Relaxed point defects in CsSrSb (P4/nmm)

Each is one defect in a periodic cell, named by the atoms that it adds and removes. Nearby atoms may have rearranged, and its site needn't be the most stable one. Unless it was free, the lattice is the bulk crystal's, which may come from another functional.

Sb in place of one Cs atom (Cs15Sb17Sr16, charge +1, atomic moments summing to 0.4 μB), relaxed in r2SCAN+rVV10:
48
Lattice="0 11.3443 -8.795 11.3443 0 -8.795 -11.3443 0 -8.795" pbc="T T T"
Cs -1.114 10.16 -23.029
Cs 1.434 7.061 -20.836
Sb -7.081 9.896 -19.371
Sb -1.532 4.2 -19.338
Sb -1.509 9.795 -19.315
Sb 4.353 9.786 -19.305
Sr 1.418 4.24 -17.786
Sr 1.42 9.835 -17.767
Sr -1.479 6.997 -17.592
Sr 4.321 6.999 -17.574
Sr -4.282 9.872 -17.572
Sr 7.121 9.866 -17.569
Sr -7.193 7.174 -17.54
Sb 1.419 1.46 -16.041
Sb 1.416 7.028 -15.979
Sb -4.355 6.968 -15.94
Sb 7.194 6.971 -15.918
Cs -1.183 4.098 -14.417
Cs 4.019 4.087 -14.41
Cs -1.384 9.844 -14.406
Cs 4.226 9.853 -14.407
Cs -6.901 4.206 -14.262
Cs -7.382 10.168 -14.234
Cs -4.29 1.227 -12.129
Cs 7.148 1.216 -12.127
Cs 1.418 7.111 -12.123
Cs -4.313 7.22 -12.137
Cs 7.137 7.216 -12.121
Sb 1.419 2.841 -11.293
Sb -1.43 9.893 -10.578
Sb -6.972 4.215 -10.542
Sb -0.998 4.269 -10.505
Sb 3.835 4.273 -10.506
Sr -1.252 1.301 -8.918
Sr 4.085 1.298 -8.932
Sr -7.022 1.397 -8.852
Sr -4.129 4.192 -8.863
Sr 6.966 4.184 -8.869
Sr 1.415 9.97 -8.871
Sr 9.858 1.388 -8.843
Sr -1.319 7.173 -8.745
Sr 1.419 4.254 -8.175
Sb -4.132 1.418 -7.173
Sb 6.96 1.413 -7.175
Sb 1.418 1.227 -6.969
Sb 1.416 7.251 -6.961
Cs -1.608 4.227 -5.461
Cs 1.408 1.342 -3.191

Sb in place of one Cs atom (Cs15Sb17Sr16, charge -1, atomic moments summing to 0.4 μB), relaxed in r2SCAN+rVV10:
48
Lattice="0 11.3443 -8.795 11.3443 0 -8.795 -11.3443 0 -8.795" pbc="T T T"
Cs -1.301 10.039 -23.086
Cs 3.814 10.651 -22.83
Cs 1.421 7.078 -20.886
Sb -1.506 4.228 -19.381
Sb -7.113 9.835 -19.38
Sb -1.528 9.814 -19.308
Sb 4.309 9.813 -19.255
Sr 1.364 4.24 -17.721
Sr 1.38 9.958 -17.735
Sr -1.456 7.022 -17.551
Sr 4.244 7.03 -17.583
Sr -4.318 9.884 -17.551
Sr 7.085 9.86 -17.57
Sr -4.184 4.205 -17.426
Sr -7.136 7.157 -17.425
Sb 1.375 1.368 -16.158
Sb -4.287 7.054 -15.86
Sb 1.405 7.073 -15.921
Sb 7.056 7.051 -15.823
Cs 4.227 4.223 -14.495
Cs -7.18 4.159 -14.351
Cs -1.433 9.905 -14.395
Cs 4.189 9.886 -14.401
Cs -0.683 3.804 -14.03
Cs -4.26 1.413 -12.091
Cs 6.991 1.446 -12.076
Cs 1.456 6.981 -12.076
Cs -4.281 7.056 -12.12
Cs 7.124 7.119 -12.043
Sb 2.557 2.565 -11.584
Sb -7.11 4.231 -10.58
Sb -1.48 9.863 -10.593
Sb -1.523 4.302 -10.455
Sb 4.405 4.402 -10.482
Sr -7.099 1.361 -8.926
Sr -1.381 1.375 -8.935
Sr 4.113 1.355 -8.86
Sr 9.85 1.368 -8.898
Sr 1.36 4.11 -8.851
Sr 1.371 9.845 -8.9
Sr -4.31 4.239 -8.789
Sr -1.479 7.082 -8.775
Sb 7.023 1.342 -7.096
Sb -4.268 1.401 -7.125
Sb 1.345 7.021 -7.095
Sb 1.349 1.342 -6.971
Cs -1.457 4.187 -5.604
Cs 1.346 1.34 -3.212

Sb in place of one Cs atom (Cs15Sb17Sr16, charge -3, atomic moments summing to 0.4 μB), relaxed in r2SCAN+rVV10:
48
Lattice="0 11.3443 -8.795 11.3443 0 -8.795 -11.3443 0 -8.795" pbc="T T T"
Cs -0.899 10.459 -22.84
Cs 3.704 10.489 -22.739
Cs 1.464 7.021 -20.879
Sb -1.434 4.255 -19.402
Sb -7.071 9.916 -19.405
Sb -1.559 9.748 -19.271
Sb 4.507 9.639 -19.219
Sr 1.464 10.115 -17.951
Sr 1.412 4.301 -17.693
Sr -4.212 4.262 -17.515
Sr -1.432 7.021 -17.505
Sr -7.075 7.152 -17.505
Sr -4.293 9.911 -17.516
Sr 7.163 9.877 -17.457
Sr 4.3 6.99 -17.439
Sb 1.418 1.413 -16.231
Sb 1.412 7.142 -15.912
Sb -4.254 7.087 -15.837
Sb 7.092 7.088 -15.699
Cs -7.198 4.132 -14.497
Cs -1.31 10.045 -14.498
Cs 4.173 10.018 -14.483
Cs 3.728 3.704 -14.037
Cs -0.861 3.679 -13.941
Cs 7.178 1.375 -12.094
Cs -4.342 1.453 -12.095
Cs -4.252 7.086 -12.089
Cs 1.377 7.152 -12.085
Cs 7.091 7.085 -12.01
Sb 1.424 1.418 -11.516
Sb -7.083 4.246 -10.591
Sb -1.422 9.925 -10.593
Sb 4.398 4.424 -10.474
Sb -1.671 4.533 -10.422
Sr 4.016 1.368 -9.235
Sr -1.177 1.461 -9.237
Sr 1.374 4.063 -9.153
Sr -7.03 1.407 -8.888
Sr 9.867 1.42 -8.889
Sr 1.427 9.871 -8.901
Sr -4.326 4.297 -8.659
Sr -1.463 7.183 -8.646
Sb -4.182 1.412 -7.128
Sb 7.021 1.418 -7.127
Sb 1.424 7.031 -7.117
Sb 1.418 1.417 -6.968
Cs -1.338 4.157 -5.687
Cs 1.419 1.415 -3.182

Sb in place of one Sr atom (Cs16Sb17Sr15, charge +1), relaxed in r2SCAN+rVV10:
48
Lattice="0 11.3443 -8.795 11.3443 0 -8.795 -11.3443 0 -8.795" pbc="T T T"
Cs -1.477 9.886 -23.12
Cs 1.392 7.158 -20.863
Sb -1.4 4.247 -19.316
Sb -1.437 9.935 -19.314
Sb 4.253 9.908 -19.317
Sb -7.093 10.099 -19.267
Sr -1.397 1.42 -17.602
Sr 1.429 4.249 -17.598
Sr -4.25 4.258 -17.593
Sr -7.09 7.105 -17.584
Sr -1.418 7.09 -17.596
Sr 4.252 7.077 -17.582
Sr -9.915 9.932 -17.594
Sr -4.267 9.935 -17.599
Sr 1.412 9.925 -17.592
Sr 7.094 9.927 -17.595
Sb 1.612 1.417 -15.931
Sb -4.26 7.11 -15.873
Sb 1.423 7.073 -15.872
Sb 7.082 7.08 -15.876
Cs 4.241 4.181 -14.378
Cs -7.08 9.996 -14.379
Cs -7.096 4.255 -14.334
Cs -1.48 4.29 -14.322
Cs -1.361 9.89 -14.321
Cs 4.253 9.929 -14.334
Cs 1.42 1.41 -12.058
Cs 7.084 1.423 -12.059
Cs 1.383 7.037 -12.065
Cs 7.114 7.024 -12.068
Cs -4.219 7.137 -12.064
Cs -4.329 1.419 -12.013
Sb -7.089 4.085 -10.469
Sb -1.437 4.245 -10.514
Sb 4.254 4.272 -10.526
Sb -1.402 9.937 -10.515
Sb -7.091 1.418 -8.807
Sr -1.441 1.418 -8.805
Sr 4.254 1.419 -8.794
Sr -4.266 4.248 -8.796
Sr 1.413 4.254 -8.801
Sr -1.418 7.092 -8.799
Sb -4.449 1.419 -7.134
Sb 1.394 1.418 -7.071
Sb 7.114 1.419 -7.072
Sb 1.427 7.102 -7.081
Cs -1.364 4.299 -5.53
Cs 1.489 1.421 -3.219

Sb in place of one Sr atom (Cs16Sb17Sr15, charge +3), relaxed in r2SCAN+rVV10:
48
Lattice="0 11.3443 -8.795 11.3443 0 -8.795 -11.3443 0 -8.795" pbc="T T T"
Cs -1.58 9.823 -23.117
Cs 1.312 7.256 -20.873
Sb -1.385 4.244 -19.319
Sb -1.453 9.937 -19.317
Sb 4.251 9.869 -19.293
Sb -7.089 10.353 -19.228
Sr -4.241 4.268 -17.592
Sr 1.411 4.259 -17.596
Sr -1.42 7.09 -17.595
Sr -4.249 9.923 -17.596
Sr 1.405 9.915 -17.592
Sr 7.099 9.915 -17.595
Sr -7.09 7.122 -17.541
Sr 4.253 7.06 -17.539
Sb 1.844 1.42 -15.96
Sb -4.265 7.129 -15.871
Sb 1.426 7.055 -15.872
Sb 7.078 7.054 -15.875
Cs -7.091 4.226 -14.346
Cs 4.248 4.275 -14.307
Cs -1.576 4.362 -14.316
Cs -1.262 9.819 -14.314
Cs -7.087 9.905 -14.307
Cs 4.25 9.958 -14.346
Cs -4.234 1.418 -12.084
Cs 1.316 6.935 -12.068
Cs 7.195 6.926 -12.077
Cs -4.152 7.241 -12.067
Cs 1.447 1.408 -12.046
Cs 7.061 1.424 -12.047
Sb -1.455 4.242 -10.516
Sb 4.256 4.311 -10.496
Sb -1.383 9.94 -10.516
Sb -7.092 3.83 -10.433
Sr -1.449 1.417 -8.851
Sr 9.955 1.421 -8.853
Sb -7.093 1.42 -8.801
Sr 4.254 1.418 -8.8
Sr -4.253 4.257 -8.798
Sr 1.407 4.266 -8.8
Sr -1.418 7.091 -8.798
Sr 1.416 9.924 -8.798
Sb -4.686 1.418 -7.166
Sb 1.361 1.419 -7.101
Sb 7.146 1.419 -7.101
Sb 1.431 7.127 -7.08
Cs -1.26 4.361 -5.527
Cs 1.396 1.419 -3.289

Sb in place of one Sr atom (Cs16Sb17Sr15, charge -1), relaxed in r2SCAN+rVV10:
48
Lattice="0 11.3443 -8.795 11.3443 0 -8.795 -11.3443 0 -8.795" pbc="T T T"
Cs -1.362 9.927 -23.132
Cs 1.406 7.026 -20.879
Sb -1.328 4.246 -19.258
Sb -1.542 9.96 -19.295
Sb 4.254 9.972 -19.312
Sr 4.254 7.122 -17.669
Sr -9.62 10.048 -17.685
Sr -4.561 10.047 -17.687
Sr -1.305 1.41 -17.578
Sr -4.209 4.233 -17.586
Sr 1.592 4.22 -17.574
Sr -1.452 7.119 -17.595
Sr 1.356 9.937 -17.64
Sr 7.146 9.934 -17.629
Sb -4.288 7.139 -15.912
Sb 1.42 7.09 -15.933
Sb 7.084 7.086 -15.929
Sb 1.52 1.415 -15.755
Cs -7.088 4.365 -14.516
Cs 4.248 9.767 -14.532
Cs -1.432 4.23 -14.299
Cs -1.463 9.944 -14.332
Cs -7.082 9.986 -14.348
Cs 4.251 4.35 -14.189
Cs -4.234 7.024 -12.077
Cs 1.358 7.098 -12.093
Cs 7.136 7.089 -12.091
Cs -4.678 1.341 -11.972
Cs 1.424 1.44 -11.963
Cs 7.08 1.425 -11.957
Sb 4.251 9.472 -10.91
Sb -7.084 4.379 -10.798
Sb -1.508 4.233 -10.458
Sb -1.307 9.952 -10.49
Sb 4.254 4.085 -10.449
Sr 4.252 6.972 -8.89
Sr -1.535 1.407 -8.773
Sr -4.435 4.215 -8.782
Sr 1.372 4.23 -8.787
Sr -1.385 7.109 -8.799
Sr 4.254 1.362 -8.652
Sb -7.094 1.965 -8.361
Sb 7.181 1.399 -7.054
Sb 1.45 7.137 -7.12
Sb -4.365 1.41 -6.957
Sb 1.327 1.395 -7.05
Cs -1.425 4.228 -5.505
Cs 1.86 1.351 -3.169

Sb in place of one Sr atom (Cs16Sb17Sr15, charge -3), relaxed in r2SCAN+rVV10:
48
Lattice="0 11.3443 -8.795 11.3443 0 -8.795 -11.3443 0 -8.795" pbc="T T T"
Cs -1.452 9.906 -23.075
Cs 1.463 7.092 -20.906
Sb -1.349 4.263 -19.295
Sb 4.28 9.995 -19.302
Sb -1.507 9.947 -19.24
Sr 1.643 4.125 -17.661
Sr 4.274 7.113 -17.687
Sr -9.695 10.068 -17.657
Sr -1.318 1.423 -17.604
Sr -4.2 4.263 -17.599
Sr -1.412 7.101 -17.591
Sr 1.409 9.92 -17.605
Sr 7.141 9.919 -17.598
Sr -4.522 10.132 -17.575
Sb 7.08 7.028 -15.936
Sb 1.451 7.057 -15.937
Sb -4.264 7.153 -15.934
Sb 0.956 1.423 -15.288
Cs -7.069 4.447 -14.538
Cs 4.28 9.737 -14.547
Cs -7.13 10.33 -14.353
Cs 4.189 3.868 -14.337
Cs -1.475 4.26 -14.281
Cs -1.379 10.011 -14.324
Cs -4.224 7.12 -12.097
Cs 1.452 7.097 -12.11
Cs 7.108 7.056 -12.097
Cs -4.649 1.411 -11.996
Cs 7.21 1.418 -11.917
Cs 1.329 1.419 -11.695
Sb -7.02 4.616 -10.916
Sb 4.318 9.564 -10.911
Sb 4.281 4.183 -10.498
Sb -1.348 9.926 -10.492
Sb -1.507 4.234 -10.443
Sr 4.275 7.068 -8.893
Sr -4.53 4.042 -8.777
Sr 1.406 4.265 -8.808
Sr -1.41 7.081 -8.797
Sr -1.43 1.419 -8.738
Sr 4.296 1.414 -8.734
Sb -8.126 1.43 -8.299
Sb 1.458 1.42 -7.089
Sb 7.149 1.418 -7.076
Sb 1.453 7.129 -7.145
Sb -3.981 1.413 -6.799
Cs -1.407 4.193 -5.53
Cs 2.023 1.421 -3.263

Sb in place of one Sr atom (Cs16Sb17Sr15, charge -5), relaxed in r2SCAN+rVV10:
48
Lattice="0 11.3443 -8.795 11.3443 0 -8.795 -11.3443 0 -8.795" pbc="T T T"
Cs -1.397 9.915 -23.088
Cs 1.404 7.081 -20.892
Sb 4.254 9.986 -19.287
Sb -1.304 4.222 -19.21
Sb -1.536 9.963 -19.216
Sr 4.253 7.078 -17.718
Sr 1.912 3.767 -17.596
Sr -4.221 4.293 -17.595
Sr -1.421 7.094 -17.592
Sr 1.381 9.896 -17.596
Sr 7.124 9.895 -17.593
Sr -9.438 10.417 -17.593
Sr -4.745 10.423 -17.6
Sr -1.403 1.426 -17.471
Sb 1.454 6.979 -15.978
Sb 7.051 6.98 -15.975
Sb -4.295 7.208 -15.974
Sb 0.907 1.428 -15.301
Cs -7.097 4.471 -14.663
Cs 4.256 9.717 -14.667
Cs 4.251 3.664 -14.279
Cs -1.414 4.26 -14.292
Cs -1.426 9.92 -14.292
Cs -7.082 10.472 -14.282
Cs -4.826 1.417 -12.111
Cs -4.232 7.064 -12.099
Cs 1.399 7.109 -12.104
Cs 7.093 7.095 -12.103
Cs 1.211 1.42 -11.726
Cs 7.296 1.416 -11.729
Sb -7.092 4.769 -11.096
Sb 4.256 9.413 -11.094
Sb 4.252 4.199 -10.494
Sb -1.532 4.216 -10.415
Sb -1.301 9.971 -10.414
Sr 4.253 7.102 -8.923
Sb -7.09 1.42 -8.797
Sr 4.253 1.421 -8.794
Sr -4.746 3.768 -8.797
Sr 1.384 4.287 -8.799
Sr -1.419 7.094 -8.798
Sr -1.437 1.413 -8.675
Sb 1.456 7.205 -7.181
Sb 1.47 1.419 -7.104
Sb 7.037 1.424 -7.105
Sb -3.745 1.413 -6.502
Cs -1.441 4.266 -5.496
Cs 1.983 1.417 -3.315

Sb in place of one Sr atom (Cs16Sb17Sr15, charge +2, atomic moments summing to 0.4 μB), relaxed in r2SCAN+rVV10:
48
Lattice="0 11.3443 -8.795 11.3443 0 -8.795 -11.3443 0 -8.795" pbc="T T T"
Cs -1.562 9.851 -23.121
Cs 1.341 7.239 -20.868
Sb -1.396 4.245 -19.315
Sb -1.442 9.938 -19.314
Sb 4.253 9.89 -19.311
Sb -7.092 10.224 -19.24
Sr -4.251 4.258 -17.592
Sr 1.415 4.257 -17.596
Sr -7.09 7.114 -17.568
Sr -1.42 7.091 -17.595
Sr 4.252 7.068 -17.566
Sr -4.254 9.925 -17.596
Sr 1.414 9.924 -17.593
Sr 7.092 9.924 -17.595
Sb 1.716 1.42 -15.948
Sb -4.264 7.114 -15.874
Sb 1.425 7.067 -15.874
Sb 7.077 7.07 -15.876
Cs 4.247 4.227 -14.354
Cs -7.086 9.955 -14.354
Cs -7.092 4.25 -14.338
Cs -1.56 4.333 -14.319
Cs -1.277 9.848 -14.319
Cs 4.253 9.934 -14.338
Cs 1.424 1.412 -12.055
Cs 7.084 1.422 -12.057
Cs 7.167 6.942 -12.073
Cs 1.343 6.954 -12.066
Cs -4.178 7.224 -12.066
Cs -4.283 1.417 -12.038
Sb -1.442 4.242 -10.515
Sb 4.254 4.291 -10.517
Sb -1.396 9.939 -10.516
Sb -7.091 3.958 -10.445
Sb -7.092 1.419 -8.801
Sr -1.443 1.418 -8.824
Sr 4.253 1.419 -8.799
Sr 9.949 1.419 -8.825
Sr -4.255 4.257 -8.798
Sr 1.415 4.256 -8.8
Sr -1.418 7.091 -8.798
Sr 1.416 9.926 -8.797
Sb -4.557 1.419 -7.154
Sb 1.38 1.418 -7.08
Sb 7.127 1.418 -7.08
Sb 1.43 7.112 -7.081
Cs -1.278 4.334 -5.531
Cs 1.445 1.421 -3.244

Sb in place of one Sr atom (Cs16Sb17Sr15, charge -2, atomic moments summing to 0.4 μB), relaxed in r2SCAN+rVV10:
48
Lattice="0 11.3443 -8.795 11.3443 0 -8.795 -11.3443 0 -8.795" pbc="T T T"
Cs -1.388 9.95 -23.109
Cs 1.356 7.002 -20.879
Sb -1.29 4.235 -19.274
Sb 4.251 10.05 -19.275
Sb -1.544 9.94 -19.247
Sr 4.253 7.161 -17.737
Sr -1.376 1.422 -17.613
Sr 1.786 4.038 -17.597
Sr -4.201 4.25 -17.618
Sr -1.407 7.078 -17.583
Sr 1.362 9.923 -17.602
Sr 7.146 9.932 -17.621
Sr -4.594 10.09 -17.618
Sr -9.556 10.151 -17.604
Sb 1.465 7.024 -15.951
Sb 7.058 7.047 -15.954
Sb -4.284 7.141 -15.951
Sb 1.165 1.423 -15.549
Cs -7.082 4.439 -14.577
Cs 4.266 9.753 -14.577
Cs -1.401 4.22 -14.31
Cs -1.478 9.998 -14.336
Cs 4.261 4.348 -14.226
Cs -7.083 9.838 -14.241
Cs -4.166 7.02 -12.094
Cs 7.161 7.148 -12.092
Cs 1.356 7.168 -12.093
Cs -4.705 1.412 -11.985
Cs 7.044 1.408 -11.96
Cs 1.427 1.419 -11.852
Sb -7.069 4.624 -10.941
Sb 4.265 9.553 -10.947
Sb 4.251 4.13 -10.472
Sb -1.288 9.955 -10.479
Sb -1.532 4.246 -10.446
Sr 4.255 7.024 -8.941
Sr -1.514 1.42 -8.778
Sr -4.586 4.096 -8.822
Sr 1.364 4.258 -8.796
Sr -1.402 7.112 -8.788
Sr 4.249 1.416 -8.649
Sb -7.421 1.426 -7.901
Sb 1.466 7.164 -7.151
Sb 1.347 1.416 -7.058
Sb 7.147 1.419 -7.058
Sb -4.216 1.42 -6.893
Cs -1.498 4.204 -5.545
Cs 1.898 1.425 -3.202

Sb in place of one Sr atom (Cs16Sb17Sr15, charge -4, atomic moments summing to 0.3 μB), relaxed in r2SCAN+rVV10:
48
Lattice="0 11.3443 -8.795 11.3443 0 -8.795 -11.3443 0 -8.795" pbc="T T T"
Cs -1.376 9.925 -23.095
Cs 1.376 7.022 -20.885
Sb 4.238 9.996 -19.274
Sb -1.281 4.199 -19.24
Sb -1.528 9.946 -19.214
Sr 4.243 7.097 -17.733
Sr -4.642 10.226 -17.665
Sr 1.961 3.772 -17.555
Sr -4.213 4.269 -17.616
Sr -1.396 7.054 -17.6
Sr 1.368 9.886 -17.578
Sr 7.131 9.917 -17.616
Sr -9.39 10.408 -17.55
Sr -1.392 1.421 -17.479
Sb 1.469 6.949 -15.972
Sb 7.058 7.009 -15.991
Sb -4.285 7.177 -15.991
Sb 0.978 1.421 -15.352
Cs -7.087 4.45 -14.637
Cs 4.263 9.735 -14.64
Cs 4.224 3.841 -14.261
Cs -1.385 4.252 -14.299
Cs -1.532 9.935 -14.324
Cs -7.114 10.338 -14.257
Cs -4.791 1.421 -12.072
Cs -4.253 7.061 -12.123
Cs 7.083 7.113 -12.118
Cs 1.373 7.162 -12.099
Cs 1.232 1.418 -11.759
Cs 7.249 1.42 -11.77
Sb -7.1 4.711 -11.063
Sb 4.239 9.472 -11.058
Sb 4.24 4.187 -10.482
Sb -1.527 4.229 -10.414
Sb -1.283 9.987 -10.445
Sr -4.637 3.959 -8.866
Sr 4.243 7.084 -8.934
Sr 4.226 1.42 -8.758
Sr 1.37 4.294 -8.784
Sr -1.396 7.128 -8.809
Sr -1.512 1.414 -8.694
Sb -6.697 1.42 -8.532
Sb 1.467 7.227 -7.174
Sb 1.389 1.418 -7.097
Sb 7.042 1.42 -7.101
Sb -4.012 1.411 -6.615
Cs -1.536 4.254 -5.53
Cs 1.852 1.418 -3.298

Cs in place of one Sb atom (Cs17Sb15Sr16, charge +2), relaxed in r2SCAN+rVV10:
48
Lattice="0 11.3443 -8.795 11.3443 0 -8.795 -11.3443 0 -8.795" pbc="T T T"
Cs -1.462 9.145 -23.139
Cs 1.539 7.053 -20.898
Sb -1.372 9.986 -19.461
Sb -1.368 4.268 -19.358
Sb -7.156 9.963 -19.311
Sb 4.385 9.951 -19.317
Sr -1.377 7.173 -17.745
Sr -4.226 9.981 -17.727
Sr 1.475 9.969 -17.705
Sr -4.16 4.272 -17.56
Sr 1.399 4.289 -17.6
Sr 4.297 7.094 -17.643
Sr 7.18 9.909 -17.549
Sb 7.143 6.994 -15.954
Sb -4.203 7.183 -15.959
Sb 1.448 7.143 -15.945
Cs -7.118 4.35 -14.375
Cs 4.509 4.463 -14.364
Cs -6.815 9.714 -14.35
Cs 4.201 9.842 -14.381
Cs -1.371 10.003 -14.382
Cs -1.472 5.053 -14.328
Cs -1.276 1.423 -13.292
Cs -4.885 1.409 -12.103
Cs 2.216 1.417 -12.113
Cs 7.152 1.422 -12.102
Cs 7.07 7.016 -12.067
Cs 1.545 7.126 -12.098
Cs -4.278 7.155 -12.048
Sb -1.369 4.192 -10.656
Sb -7.153 4.215 -10.506
Sb 4.384 4.231 -10.528
Sb -1.371 9.911 -10.547
Sr 9.966 1.422 -8.913
Sr -4.224 4.195 -8.924
Sr 1.477 4.208 -8.905
Sr -1.374 7.004 -8.943
Sr 4.296 7.087 -8.852
Sr -1.38 1.415 -8.835
Sr 1.405 9.891 -8.801
Sr -7.159 1.414 -8.723
Sr 4.392 1.419 -8.697
Sb -4.273 1.416 -7.13
Sb 1.48 1.415 -7.137
Sb 1.45 7.034 -7.15
Sb 7.249 1.421 -7.025
Cs -1.367 4.173 -5.596
Cs 1.421 1.423 -3.351

Cs in place of one Sb atom (Cs17Sb15Sr16, charge +4), loosely relaxed in r2SCAN+rVV10:
48
Lattice="0 11.3443 -8.795 11.3443 0 -8.795 -11.3443 0 -8.795" pbc="T T T"
Cs -1.566 9.128 -23.101
Cs 1.543 7.242 -20.93
Sb -1.388 4.288 -19.369
Sb -1.336 9.991 -19.442
Sb -7.145 9.985 -19.314
Sb 4.391 9.954 -19.282
Sr 1.403 4.497 -17.794
Sr -1.39 7.2 -17.712
Sr -4.189 9.976 -17.731
Sr 1.49 9.951 -17.655
Sr -7.028 7.087 -17.633
Sr 4.319 7.092 -17.628
Sr -4.174 4.298 -17.514
Sr 7.167 9.877 -17.512
Sb 7.138 6.976 -15.927
Sb 1.447 7.109 -15.919
Sb -4.202 7.205 -15.943
Cs -7.176 4.397 -14.362
Cs 4.174 9.781 -14.357
Cs -1.36 10.016 -14.387
Cs 4.605 4.513 -14.313
Cs -1.561 5.057 -14.312
Cs -6.731 9.666 -14.324
Cs -1.25 1.422 -13.21
Cs -4.903 1.423 -12.183
Cs 7.018 1.413 -12.14
Cs 1.534 6.949 -12.134
Cs 7.09 6.994 -12.026
Cs -4.262 7.167 -12.035
Cs 2.16 1.413 -11.888
Sb -1.346 4.192 -10.643
Sb -1.397 9.885 -10.578
Sb -7.138 4.2 -10.522
Sb 4.392 4.225 -10.487
Sr 9.733 1.412 -9.144
Sr 1.392 9.684 -9
Sr -4.194 4.207 -8.922
Sr 1.487 4.233 -8.867
Sr -1.397 6.981 -8.913
Sr -6.966 1.421 -8.849
Sr -1.369 1.418 -8.816
Sr 4.434 1.418 -8.635
Sb 1.496 1.42 -7.154
Sb -4.267 1.413 -7.116
Sb 1.449 7.072 -7.126
Sb 7.32 1.418 -7.011
Cs -1.356 4.169 -5.584
Cs 1.436 1.417 -3.444

Cs in place of one Sb atom (Cs17Sb15Sr16, charge -2), relaxed in r2SCAN+rVV10:
48
Lattice="0 11.3443 -8.795 11.3443 0 -8.795 -11.3443 0 -8.795" pbc="T T T"
Cs -1.4 9.076 -23.103
Cs 1.472 6.863 -20.888
Sb -1.342 4.248 -19.458
Sb -1.473 9.886 -19.485
Sb 4.45 9.924 -19.357
Sb -7.198 9.984 -19.233
Sr 1.461 10.1 -17.916
Sr -1.374 7.111 -17.744
Sr 4.268 7.107 -17.685
Sr -4.269 9.947 -17.696
Sr -1.315 1.446 -17.558
Sr -4.049 4.217 -17.503
Sr 7.218 9.938 -17.543
Sr -10.001 9.898 -17.428
Sr 1.328 4.243 -17.342
Sb 7.117 7.03 -15.98
Sb 1.459 7.35 -16.007
Sb -4.199 7.149 -15.942
Cs -1.335 10.062 -14.469
Cs -7.121 4.243 -14.401
Cs 4.183 9.961 -14.42
Cs -6.919 9.491 -14.305
Cs 4.434 4.806 -14.237
Cs -1.333 5.294 -14.133
Cs -1.205 1.464 -13.396
Cs 2.542 1.466 -12.664
Cs 7.208 1.432 -12.137
Cs 7.155 6.994 -12.054
Cs 1.557 7.345 -12.075
Cs -4.847 1.4 -11.986
Cs -4.224 7.18 -12.026
Sb -1.553 4.221 -10.61
Sb -1.367 9.901 -10.612
Sb -7.23 4.166 -10.453
Sb 4.477 4.246 -10.503
Sr 1.447 4.072 -9.106
Sr -1.333 1.379 -8.97
Sr -1.402 7 -8.963
Sr 4.308 1.413 -8.791
Sr -4.326 4.17 -8.846
Sr 4.292 7.057 -8.848
Sr -7.289 1.421 -8.415
Sb 1.419 6.847 -7.224
Sb -4.165 1.363 -7.149
Sb 1.462 1.411 -7.086
Sb 7.098 1.378 -6.994
Cs -1.346 4.112 -5.718
Cs 1.439 1.436 -3.225

Cs in place of one Sb atom (Cs17Sb15Sr16, charge +3, atomic moments summing to 0.2 μB), relaxed in r2SCAN+rVV10:
48
Lattice="0 11.3443 -8.795 11.3443 0 -8.795 -11.3443 0 -8.795" pbc="T T T"
Cs -1.537 9.138 -23.124
Cs 1.539 7.186 -20.909
Sb -1.34 9.994 -19.45
Sb -1.382 4.279 -19.367
Sb -7.145 9.972 -19.325
Sb 4.385 9.954 -19.292
Sr 1.402 4.373 -17.704
Sr -1.383 7.184 -17.733
Sr -4.205 9.983 -17.74
Sr 1.485 9.953 -17.657
Sr 4.304 7.085 -17.639
Sr -4.167 4.285 -17.539
Sr 7.177 9.894 -17.537
Sb -4.205 7.201 -15.954
Sb 7.14 6.979 -15.949
Sb 1.445 7.103 -15.932
Cs -7.158 4.405 -14.365
Cs 4.186 9.779 -14.365
Cs -1.373 10.001 -14.383
Cs 4.566 4.472 -14.343
Cs -1.538 5.049 -14.325
Cs -6.764 9.707 -14.342
Cs -1.253 1.421 -13.26
Cs -4.891 1.419 -12.157
Cs 7.087 1.418 -12.113
Cs 1.534 7.004 -12.113
Cs 7.076 6.997 -12.047
Cs -4.273 7.165 -12.044
Cs 2.172 1.416 -11.938
Sb -1.345 4.188 -10.653
Sb -1.385 9.899 -10.567
Sb -7.142 4.208 -10.524
Sb 4.384 4.226 -10.499
Sr 9.877 1.418 -9.024
Sr -4.207 4.195 -8.933
Sr 1.484 4.228 -8.866
Sr -1.382 6.997 -8.933
Sr 1.401 9.807 -8.909
Sr -7.072 1.416 -8.799
Sr -1.373 1.418 -8.818
Sr 4.304 7.095 -8.849
Sr 4.419 1.418 -8.648
Sb -4.279 1.414 -7.127
Sb 1.49 1.419 -7.14
Sb 1.447 7.076 -7.137
Sb 7.304 1.419 -7.025
Cs -1.366 4.179 -5.588
Cs 1.434 1.418 -3.41
